Relaxed structures: MgI2 on PtSSe

In the stack, the two sheets are strained by up to about 3% to share a cell.

The stack (I6Mg3Pt4S4Se4), relaxed in r2SCAN+rVV10:
21
Lattice="7.2057 0 0 -3.6028 6.2403 0 0 0 23.6652" pbc="T T F"
S 0.001 2.078 6.998
S 3.602 2.079 6.999
S -1.803 5.198 6.998
S 1.799 5.2 6.998
Pt -1.8 3.117 8.223
Pt 1.801 3.119 8.223
Pt -0.002 6.238 8.225
Pt 3.602 6.239 8.222
Se 1.797 1.042 9.576
Se 5.4 1.035 9.578
Se 0 4.16 9.581
Se 3.608 4.157 9.571
I 2.716 0.164 13.314
I -0.888 2.253 13.311
I 2.704 4.332 13.32
Mg 0.316 0.175 15.008
Mg 3.917 2.258 14.982
Mg 0.311 4.34 15.007
I 5.113 0.171 16.662
I 1.512 2.249 16.661
I -2.093 4.328 16.661
